Relaxed structures: Fm-3m ZrN(100) on Pm-3m ScPt(110)

3 cells of ZrN(100) on 2 of ScPt(110), with [011] along [001]; the film is strained by +1.3% and −4.5% in the plane and +0.6% along its normal. The learned potential PET-MAD placed the film on the substrate, for up to three pairs of terminations. DFT then relaxed up to 6 Å on each side of the interface, with the rest of the substrate held and the rest of the film rigid, and the same atoms of each slab alone.

The interface (18 N, 10 Pt, 10 Sc and 18 Zr atoms), relaxed in r2SCAN+rVV10:
56
Lattice="3.2821 0 0 0 9.2831 0 0 0 38.4" pbc="T T F"
Sc 0.003 4.632 7.503
Sc 0.003 9.274 7.503
Pt 1.641 2.309 7.76
Pt 1.641 6.95 7.76
Sc 3.282 2.311 9.849
Pt 1.637 4.631 9.804
Sc 3.282 6.952 9.849
Pt 1.637 9.273 9.804
Sc 0 0 12.138
Pt 1.641 2.321 12.138
Sc 0 4.641 12.138
Pt 1.641 6.962 12.138
Sc 0 2.341 14.299
Pt 1.641 0.001 14.46
Pt 1.641 4.694 14.456
Sc 0 6.986 14.537
Pt 1.641 2.355 16.384
Pt 1.641 6.994 16.696
Sc 0 0.189 16.849
Sc 0 4.518 16.845
Zr 1.642 2.354 19.141
N 0 0.756 19.244
N 0 3.954 19.243
Zr 1.641 5.504 19.402
Zr 1.641 8.488 19.404
N 0 6.996 19.52
N 1.642 2.355 21.527
Zr 0 0.836 21.631
Zr 0 3.874 21.631
N 1.642 5.441 21.631
N 1.642 8.552 21.632
Zr 0 6.996 21.727
N 0.001 0.808 23.95
Zr 1.642 2.355 23.95
N 0.001 3.903 23.95
Zr 1.642 5.45 23.95
N 0.001 6.997 23.95
Zr 1.642 8.544 23.95
Zr 0.001 0.808 26.255
N 1.642 2.355 26.255
Zr 0.001 3.903 26.255
N 1.642 5.45 26.255
Zr 0.001 6.997 26.255
N 1.642 8.544 26.255
Zr 1.641 2.354 28.541
Zr 1.641 5.449 28.541
Zr 1.641 8.543 28.541
N 0.003 0.808 28.574
N 0.003 3.902 28.574
N 0.003 6.996 28.574
Zr 0.001 0.809 30.74
Zr 0.001 3.903 30.74
Zr 0.001 6.997 30.74
N 1.646 2.357 30.948
N 1.646 5.451 30.948
N 1.646 8.546 30.948

The strained slab of Fm-3m ZrN(100) alone (18 N and 18 Zr atoms), relaxed in r2SCAN+rVV10:
36
Lattice="3.2821 0 0 0 9.2831 0 0 0 25.6" pbc="T T F"
N 0.001 0.811 6.997
N 0.001 3.906 6.997
N 0.001 7 6.997
Zr 1.641 2.359 7.167
Zr 1.641 5.453 7.167
Zr 1.641 8.547 7.167
N 1.641 2.359 9.331
N 1.641 5.453 9.331
N 1.641 8.547 9.331
Zr 0 0.811 9.389
Zr 0 3.906 9.389
Zr 0 7 9.389
N 0 0.811 11.648
Zr 1.641 2.359 11.648
N 0 3.906 11.648
Zr 1.641 5.453 11.648
N 0 7 11.648
Zr 1.641 8.547 11.648
Zr 0 0.811 13.952
N 1.641 2.359 13.952
Zr 0 3.906 13.952
N 1.641 5.453 13.952
Zr 0 7 13.952
N 1.641 8.547 13.952
Zr 1.64 2.358 16.239
Zr 1.64 5.452 16.239
Zr 1.64 8.547 16.239
N 0.002 0.811 16.271
N 0.002 3.905 16.271
N 0.002 7 16.271
Zr 0.001 0.812 18.437
Zr 0.001 3.906 18.437
Zr 0.001 7.001 18.437
N 1.645 2.36 18.646
N 1.645 5.455 18.646
N 1.645 8.549 18.646
